Relaxed structures: amorphous Si66Ta24Hf5Zr5 oxide

A learned potential made each cell by melting and quenching, and DFT then relaxed it at 0 K.

A cell of the glass, with its volume free (HfO68Si21Ta8Zr2), relaxed in r2SCAN+rVV10:
100
Lattice="11.3804 0 0 0 11.3804 0 0 0 11.3804" pbc="T T T"
O 11.185 2.433 0.027
O 8.634 1.799 0.172
Si 2.216 7.843 0.345
O 6.578 7.284 0.39
O 10.375 11.273 0.438
Si 9.134 5.615 0.497
O 5.472 9.985 0.604
Si 3.921 10.286 0.573
Ta 0.761 3.883 0.76
O 3.16 6.613 0.81
O 10.613 4.971 0.869
O 0.741 7.679 0.966
O 2.911 9.122 1.014
Si 9.131 10.353 1.009
Ta 3.925 2.293 1.239
O 4.113 4.101 1.37
O 9.879 9.015 1.522
O 5.721 1.824 1.579
O 1.939 2.475 1.552
O 3.652 0.095 1.693
O 8.656 6.36 1.84
Zr 7.663 1.7 1.876
Si 11.239 8.403 2.105
O 8.381 11.233 2.163
O 1.684 4.769 2.348
Ta 3.467 5.673 2.416
O 0.724 9.601 2.778
O 8.115 3.357 2.952
O 5.286 5.714 3.105
O 10.754 7.284 3.175
Si 9.148 6.921 3.264
Si 3.868 0.239 3.354
O 3.61 1.837 3.381
O 3.027 6.98 3.811
O 8.419 8.275 3.799
O 0.74 1.25 3.885
Zr 1.847 3.039 3.858
O 5.321 11.217 3.921
O 3.56 4.307 4.107
O 2.726 10.767 4.107
O 7.315 1.483 4.248
O 11.34 4.001 4.161
Ta 0.487 10.817 4.201
O 8.949 5.751 4.368
O 10.021 10.446 4.372
Si 7.599 3.117 4.466
Si 5.045 4.913 4.513
Si 6.567 0.196 4.934
O 6.202 3.861 4.883
Si 8.829 9.43 4.868
O 7.492 10.289 5.132
Si 3.736 7.295 5.255
O 4.387 8.771 5.322
Ta 10.21 4.706 5.377
O 8.725 3.425 5.596
O 4.727 6.054 5.654
O 1.897 3.002 5.838
O 0.995 10.018 5.814
O 10.943 6.373 6.029
Hf 2.962 9.979 6.033
O 9.454 8.673 6.176
O 6.003 0.78 6.311
O 2.547 7.551 6.409
O 3.467 0.385 6.636
O 8.669 0.882 6.967
O 10.9 3.726 7.006
Si 10.25 7.516 6.956
Si 0.922 2.782 7.076
O 0.15 1.378 7.192
Si 4.837 0.762 7.398
Ta 9.716 1.934 7.858
O 9.301 6.696 7.944
O 0.108 8.139 7.876
O 2.943 9.424 8.131
O 4.762 2.167 8.16
Ta 1.859 7.692 8.233
O 1.958 5.825 8.395
O 1.678 3.189 8.458
O 5.108 10.936 8.453
O 8.681 3.242 8.891
O 7.364 5.482 9.147
Si 2.33 4.462 9.182
O 7.545 8.151 9.239
Si 4.101 9.934 9.222
O 3.925 4.332 9.32
Si 8.343 6.774 9.252
O 10.094 0.985 9.458
Si 4.772 2.963 9.555
O 4.886 8.649 9.737
Si 7.659 4.05 9.85
O 6.266 3.247 10.037
O 2.043 7.908 10.113
O 3.413 10.736 10.464
O 9.301 6.596 10.585
O 3.986 2.136 10.731
O 1.67 4.555 10.679
Ta 6.575 8.746 10.839
Si 10.077 1.278 11.034
O 8.078 9.906 11.273
O 8.191 4.397 11.365

A cell of the glass, with its volume free (Hf2O68Si21Ta8Zr), relaxed in r2SCAN+rVV10:
100
Lattice="11.3822 0 0 0 11.3822 0 0 0 11.3822" pbc="T T T"
O 8.571 6.728 0.17
O 4.919 3.23 0.343
Si 0.612 9.514 0.385
O 2.71 5.532 0.493
O 5.44 5.729 0.474
O 6.543 0.062 0.732
Si 3.589 8.739 0.748
O 10.846 8.392 0.767
O 2.009 8.943 0.941
O 4.292 10.187 0.931
Zr 0.854 1.41 1.077
O 2.776 1.784 1.136
O 0.106 10.871 1.058
O 0.473 3.467 1.313
Ta 7.744 5.187 1.252
Si 3.995 5.983 1.335
Ta 9.204 7.987 1.468
O 8.25 9.59 1.641
O 9.337 4.363 1.661
O 4.019 7.548 1.781
Si 7.235 10.845 2.071
Si 10.643 3.602 2.329
O 7.585 6.883 2.423
O 10.32 1.953 2.459
O 6.677 4.39 2.631
O 8.114 0.656 2.74
O 4.103 5.05 2.658
O 10.065 7.159 2.992
O 1.307 0.357 3.091
O 6.19 10.392 3.182
Si 9.408 1.116 3.549
O 0.301 9.079 3.545
Si 5.359 4.701 3.594
O 10.73 4.169 3.823
Si 0.367 10.624 3.959
Si 11.215 7.609 4.075
O 10.25 11.223 4.065
O 1.067 6.569 4.176
O 3.759 0.488 4.34
O 5.778 6.087 4.364
Ta 7.536 6.813 4.351
Si 2.212 0.657 4.506
O 5.058 3.554 4.644
O 8.392 8.515 4.578
O 9.063 2.147 4.773
O 8.566 5.397 4.933
Hf 5.536 11.095 4.934
O 1.717 2.081 5.067
O 1.33 10.843 5.262
Ta 9.646 3.826 5.451
Si 1.934 6.197 5.524
O 3.222 7.171 5.493
O 10.573 7.69 5.56
O 2.368 4.672 5.673
O 4.625 9.525 5.675
O 5.913 1.434 5.865
O 6.576 7.833 5.877
O 7.244 10.52 5.925
Si 7.76 9.049 6.014
Si 5.288 2.864 6.116
O 11.333 3.811 6.358
Ta 4.653 7.829 6.497
Ta 1.989 3.046 6.692
O 1.089 6.613 6.847
O 3.83 2.745 6.88
O 6.261 3.813 6.997
Si 11.113 7.449 7.085
O 9.116 4.036 7.225
O 5.175 6.153 7.291
O 8.495 8.553 7.338
O 1.261 1.583 7.795
O 11.349 8.878 7.769
Si 6.139 5.077 8.016
O 10.174 6.447 7.992
O 4.426 8.627 8.17
O 1.335 4.14 8.262
Ta 10.781 4.36 8.324
O 7.544 5.718 8.449
O 10.74 11.278 8.739
O 10.518 2.585 8.91
Si 0.169 1.293 8.982
Hf 8.395 7.472 8.984
Si 10.879 9.692 9.099
O 2.686 6.163 9.229
O 5.343 4.531 9.354
O 6.58 7.931 9.606
Si 5.171 8.695 9.609
O 9.591 8.944 9.744
O 11.313 5.095 10.032
O 5.537 10.23 9.967
O 2.846 3.221 10.233
Ta 1.907 4.943 10.174
O 0.726 9.578 10.165
O 0.751 1.331 10.493
O 4.392 0.972 10.685
O 4.081 8.178 10.693
Si 5.661 4.379 10.896
O 7.275 4.185 11.128
Si 3.663 2.294 11.272
Si 5.187 11.089 11.279

A cell of the glass, with its volume free (HfO70Si22Ta8Zr2), relaxed in r2SCAN+rVV10:
103
Lattice="11.4752 0 0 0 11.4752 0 0 0 11.4752" pbc="T T T"
O 4.918 6.408 0.115
Zr 0.223 8.614 0.057
O 4.904 1.599 0.225
Si 0.767 5.2 0.171
O 7.413 2.308 0.278
O 0.39 10.603 0.262
Si 10.949 2.681 0.429
O 2.319 4.61 0.408
O 0.733 6.731 0.577
O 3.283 8.17 0.611
O 5.501 4.081 0.657
O 6.677 10.987 0.904
Si 5.966 2.509 0.967
O 11.226 4.205 0.951
Ta 6.906 5.802 0.973
Si 1.584 11.248 1.109
O 10.314 1.716 1.56
O 10.837 8.685 1.895
Ta 4.295 7.266 2.048
O 4.479 10.616 2.049
O 5.965 8.43 2.105
O 1.192 0.95 2.174
O 1.984 10.058 2.183
O 8.259 5.639 2.267
O 5.665 5.962 2.449
Ta 6.531 10.123 2.545
O 5.884 2.333 2.571
O 2.99 6.011 2.562
Si 11.148 1.053 2.8
O 8.297 9.75 3.104
Si 3.324 10.006 3.059
O 1.141 4.195 3.199
O 10.621 11.093 3.298
O 3.681 8.466 3.404
O 3.679 3.644 3.468
Ta 10.094 9.198 3.465
Si 2.575 4.83 3.571
Si 8.972 5.854 3.749
O 9.475 7.368 3.813
Si 5.026 2.852 3.869
O 10.115 4.713 3.923
O 11.056 2.172 3.965
Si 11.383 3.737 4.163
O 5.968 10.814 4.268
O 3.338 10.839 4.449
O 5.986 3.83 4.692
O 4.66 1.585 4.797
O 2.397 5.526 5.046
O 7.889 5.627 4.954
O 11.076 9.001 5.136
Si 4.712 11.473 5.065
O 0.493 3.835 5.676
Ta 6.973 4.498 6.16
Si 1.744 4.679 6.272
O 8.432 3.378 6.509
O 3.004 3.766 6.749
Si 11.118 9.356 6.697
O 4.803 11.146 6.658
O 10.905 10.959 6.83
O 5.164 5.353 7.051
O 5.908 2.893 7.196
O 1.069 8.933 7.398
O 1.112 5.415 7.57
O 9.928 8.655 7.59
O 9.843 1.659 7.82
O 7.479 5.555 7.824
Si 9.141 3.087 7.95
Ta 4.364 3.41 7.973
Si 4.163 0.03 8.094
O 3.624 1.572 8.081
Si 10.497 0.26 8.2
O 10.225 4.256 8.224
Si 6.009 5.771 8.399
O 3.63 8.421 8.406
O 2.682 10.812 8.361
Si 2.223 9.243 8.459
O 1.057 3 8.611
Si 0.308 4.433 8.627
Si 9.373 9.187 9.034
O 9.438 10.805 9.016
O 0.349 0.382 9.088
O 7.982 3.04 9.113
O 5.793 7.157 9.228
O 7.8 8.842 9.276
O 5.377 4.603 9.38
O 5.016 11.287 9.427
Zr 1.813 1.514 9.654
O 3.201 6.04 9.83
O 3.486 3.186 9.865
O 1.905 8.74 10.018
O 0.417 5.118 10.07
Si 6.708 8.172 10.208
O 10.255 8.536 10.22
Ta 3.786 7.774 10.258
Si 8.254 3.223 10.699
O 5.393 9.023 10.701
O 9.806 2.822 10.777
Ta 3.935 4.643 10.973
O 0.843 2.134 11.246
O 7.865 4.734 11.169
O 7.376 7.371 11.445
Hf 4.84 11.141 11.439
O 2.774 0.069 11.471

A cell of the glass, with its volume free (Hf2O70Si22Ta8Zr), relaxed in r2SCAN+rVV10:
103
Lattice="11.3968 0 0 0 11.3968 0 0 0 11.3968" pbc="T T T"
Si 3.75 7.996 0.204
Hf 6.499 9.607 0.205
Ta 3.409 0.052 0.46
O 5.838 5.444 0.689
O 7.818 10.995 0.718
O 3.658 9.487 0.817
Ta 10.684 4.107 1.003
O 0.847 5.673 0.958
O 9.689 8.574 1.013
O 6.473 3.014 1.228
O 9.086 3.108 1.229
O 3.567 4.207 1.201
O 3.751 6.893 1.385
O 1.798 0.313 1.503
Ta 10.921 7.301 1.515
Si 4.488 5.482 1.604
O 1.14 8.457 1.67
O 0.302 2.742 1.796
O 9.9 5.643 1.786
O 6.685 8.579 1.857
O 4.574 0.385 1.995
O 10.035 0.497 2.031
Si 8.492 0.012 2.132
Si 7.772 2.826 2.165
Ta 0.423 0.86 2.574
O 7.683 1.31 2.73
O 4.822 5.301 3.169
Si 0.794 8.941 3.202
O 8.256 10.236 3.218
Si 7.033 9.157 3.319
O 7.869 3.825 3.421
O 10.905 7.905 3.362
O 0.446 10.502 3.408
O 5.638 9.913 3.69
Ta 4.896 0.246 3.907
O 1.113 1.681 4.155
O 4.992 2.195 4.182
O 1.94 8.538 4.28
O 7.482 8.088 4.449
O 9.759 5.421 4.515
O 3.169 0.082 4.624
Si 4.213 5.693 4.578
O 2.647 6.001 4.605
Si 8.461 4.458 4.769
Si 2.132 1.168 5.313
Si 1.937 7.298 5.306
O 4.969 6.859 5.367
O 7.316 5.347 5.467
O 5.926 0.136 5.561
Si 4.6 2.804 5.633
O 0.477 6.784 5.629
O 4.618 4.465 5.673
O 8.981 3.298 5.805
Si 10.407 6.22 5.781
O 3.053 2.37 5.916
Si 8.083 8.233 5.941
O 9.471 7.469 6.179
O 8.213 9.779 6.31
O 1.246 0.511 6.475
Ta 5.965 5.903 6.748
O 2.608 7.801 6.7
O 5.653 2.36 6.772
O 10.04 0.153 6.909
Si 6.096 0.802 7.013
O 10.499 5.12 6.972
O 7.037 7.536 7.031
Si 9.907 3.619 7.119
O 11.096 2.536 7.238
Si 11.359 0.945 7.374
Si 8.739 10.761 7.489
O 7.559 0.512 7.657
O 6.645 4.522 7.908
O 4.924 0.249 8.01
O 5.046 6.601 8.293
O 9.045 3.669 8.479
Ta 2.348 8.098 8.55
O 1.304 6.458 8.667
O 0.967 9.343 8.747
O 3.752 9.373 8.775
O 9.183 9.864 8.753
O 0.35 0.584 8.893
O 6.341 9.617 8.943
Si 7.855 4.64 8.985
Si 4.955 10.432 9.053
O 8.088 6.237 9.199
Zr 6.565 7.618 9.215
Si 0.808 10.697 9.752
O 2.361 4.345 10.325
Ta 0.995 5.7 10.394
Hf 9.813 8.839 10.408
O 2.252 10.95 10.386
O 4.942 3.599 10.465
O 7.499 4.057 10.451
O 10.992 4.376 10.529
O 2.627 7.481 10.492
O 5.023 10.983 10.616
O 11.065 7.241 10.709
O 7.812 8.474 10.677
O 5.215 8.005 10.833
O 11.078 10.304 10.815
Si 3.466 3.468 11.142
O 3.228 1.891 11.294
Si 6.212 4.014 11.38

A cell of the glass, with its volume free (Hf2O70Si21Ta8Zr2), relaxed in r2SCAN+rVV10:
103
Lattice="11.6233 0 0 0 11.6233 0 0 0 11.6233" pbc="T T T"
Si 8.636 2.842 0.049
Ta 4.946 5.899 0.008
O 9.121 4.381 0.063
O 10.124 10.92 0.146
Si 8.517 10.649 0.22
O 3.057 5.908 0.278
O 6.174 7.331 0.378
O 8.207 9.069 0.42
O 0.668 0.786 0.503
Zr 1.185 6.426 0.618
O 5.528 0.906 1.312
O 7.753 2.475 1.355
Si 4.477 11.3 1.405
O 7.918 11.472 1.495
O 3.002 0.251 1.712
O 0.258 4.972 1.737
Si 1.396 0.193 1.809
O 5.275 5.276 1.835
Si 7.025 1.137 1.909
O 1.232 7.704 2.077
O 0.832 10.324 2.052
O 4.988 10.25 2.538
O 4.582 7.597 2.741
Si 1.274 9.059 2.948
O 1.024 1.111 3.084
Si 5.164 6.127 3.188
O 9.413 5.299 3.375
Si 4.333 9.037 3.398
O 6.841 1.336 3.505
Ta 11.297 4.8 3.467
O 2.763 9.362 3.483
O 6.602 6.384 3.91
O 10.929 2.995 3.961
O 4.148 5.436 4.232
O 7.335 3.864 4.335
O 1.469 4.206 4.286
O 0.337 8.89 4.251
Ta 1.072 2.343 4.486
O 11.442 6.309 4.565
Si 7.136 2.344 4.731
Ta 8.135 5.617 4.694
O 3.045 1.835 4.792
O 4.883 8.959 4.923
Si 0.349 7.649 5.299
O 8.649 7.316 5.427
O 8.357 1.714 5.566
O 5.798 2.378 5.731
O 1.854 7.24 5.743
Zr 3.137 5.755 5.875
O 4.843 11.299 5.965
Ta 4.258 1.425 6.083
O 0.624 1.606 6.102
Si 4.649 9.706 6.324
O 8.639 4.874 6.452
O 10.967 8 6.488
O 2.47 4.17 6.943
O 4.582 6.514 6.948
O 3.159 9.606 6.914
Si 8.626 1.386 7.124
Ta 9.141 7.939 7.206
O 10.043 0.573 7.257
O 5.716 9.176 7.424
O 8.483 9.599 7.524
O 7.412 0.56 7.737
O 3.403 1.612 7.737
O 1.193 11.124 7.747
Ta 0.095 1.028 7.927
O 8.943 2.766 7.908
O 7.701 6.867 7.866
Si 8.489 4.324 7.966
Si 2.106 9.829 8.118
O 1.248 8.479 8.246
Hf 5.831 7.28 8.28
O 0.568 2.852 8.376
Si 1.709 4.016 8.365
O 6.942 4.361 8.553
O 1.113 5.498 8.726
Hf 7.04 10.52 8.766
O 10.194 7.666 8.883
O 9.452 4.987 9.097
O 5.195 11.151 9.146
O 5.272 2.472 9.248
Si 3.703 2.165 9.269
Ta 0.331 7.173 9.262
O 2.811 3.502 9.481
O 2.826 10.091 9.536
O 11.282 0.637 9.739
Si 6.418 3.445 9.801
O 4.867 6.575 9.833
O 6.838 8.597 9.776
Si 3.959 11.074 10.142
O 3.322 0.969 10.279
O 7.662 2.608 10.391
O 7.885 11.116 10.437
Si 9.515 5.552 10.632
O 1.13 7.834 10.787
O 11.065 6.019 10.865
O 8.442 6.731 10.859
O 5.77 4.326 10.988
Si 7.422 7.952 11.169
Si 10.902 0.645 11.311
O 9.945 1.914 11.595
O 4.384 10.53 11.604

A cell of the glass, with its volume free (Hf2O65Si21Ta6Zr2), relaxed in r2SCAN+rVV10:
96
Lattice="11.1704 0 0 0 11.1704 0 0 0 11.1704" pbc="T T T"
O 7.878 1.28 0.11
Si 11.063 2.455 0.283
O 3.819 2.215 0.444
O 1.482 8.283 0.608
O 7.562 5.751 0.841
O 4.238 8.984 0.813
O 1.258 2.419 1.108
Si 0.321 7.185 1.08
O 9.971 7.743 1.115
O 2.573 0.146 1.284
O 9.863 2.832 1.313
Si 2.681 1.733 1.512
O 5.188 6.7 1.815
Zr 8.505 0.829 1.923
Si 6.561 5.851 2.096
O 8.838 10.013 2.113
O 6.622 0.443 2.231
Si 4.692 8.205 2.189
Hf 2.06 9.712 2.299
Si 9.81 8.777 2.412
O 0.731 6.557 2.514
O 0.146 9.331 2.541
O 6.266 4.348 2.668
O 5.875 9.09 2.852
O 2.897 2.285 3.035
O 3.325 8.342 3.036
O 10.458 1.172 3.181
Hf 10.15 3.317 3.209
O 9.422 5.083 3.2
O 7.311 6.739 3.208
O 8.182 2.537 3.398
Si 6.143 10.592 3.363
O 9.679 7.788 3.747
O 1.649 10.943 3.783
Si 6.901 3.47 3.897
O 4.794 0.078 4.015
O 0.773 3.941 3.956
Si 0.282 0.465 4.263
Ta 0.414 6.83 4.415
O 5.769 2.521 4.541
O 7.298 10.633 4.54
Ta 8.509 6.199 4.568
Ta 2.303 3.086 4.682
O 3.66 4.431 4.673
O 7.531 4.554 4.957
O 2.122 6.345 5.047
Si 4.936 1.259 5.137
O 4.865 6.84 5.246
O 0.735 8.463 5.218
O 10.514 10.666 5.159
O 0.853 1.664 5.252
Si 3.605 5.851 5.465
O 10.296 6.028 5.489
O 3.456 1.652 5.65
O 7.471 7.201 5.847
O 5.751 9.224 5.992
Si 6.73 10.513 6.069
Si 5.943 7.636 6.186
Si 0.089 9.612 6.158
O 5.801 0.642 6.376
O 1.998 3.417 6.74
O 1.287 10.417 6.878
O 10.082 8.947 7.028
O 3.608 5.551 7.051
Zr 1.772 1.131 7.189
O 7.879 10.414 7.169
O 5.715 7.415 7.767
Si 8.947 9.523 8.008
O 0.126 1.385 8.243
Ta 2.493 4.635 8.248
O 0.625 5.136 8.532
O 3.19 0.899 8.591
O 8.145 8.306 8.685
O 0.863 8.039 8.763
O 8.794 1.839 8.939
Si 6.7 7.655 9.026
O 9.662 10.516 9.069
Si 10.102 0.897 9.202
O 3.446 3.381 9.205
O 6.106 2.034 9.355
O 2.907 6.089 9.518
O 3.42 9.051 9.545
O 6.922 6.172 9.587
Ta 4.33 1.656 9.86
Si 10.967 5.157 9.914
Ta 2.106 7.736 9.926
Si 7.607 2.2 9.99
O 9.435 5.619 9.994
O 5.999 8.666 10.077
O 11.142 3.629 10.382
O 7.672 3.755 10.37
Si 7.92 5.321 10.504
Si 4.671 9.482 10.489
O 4.857 11.072 10.451
O 10.668 1.055 10.749
O 0.575 6.158 10.988
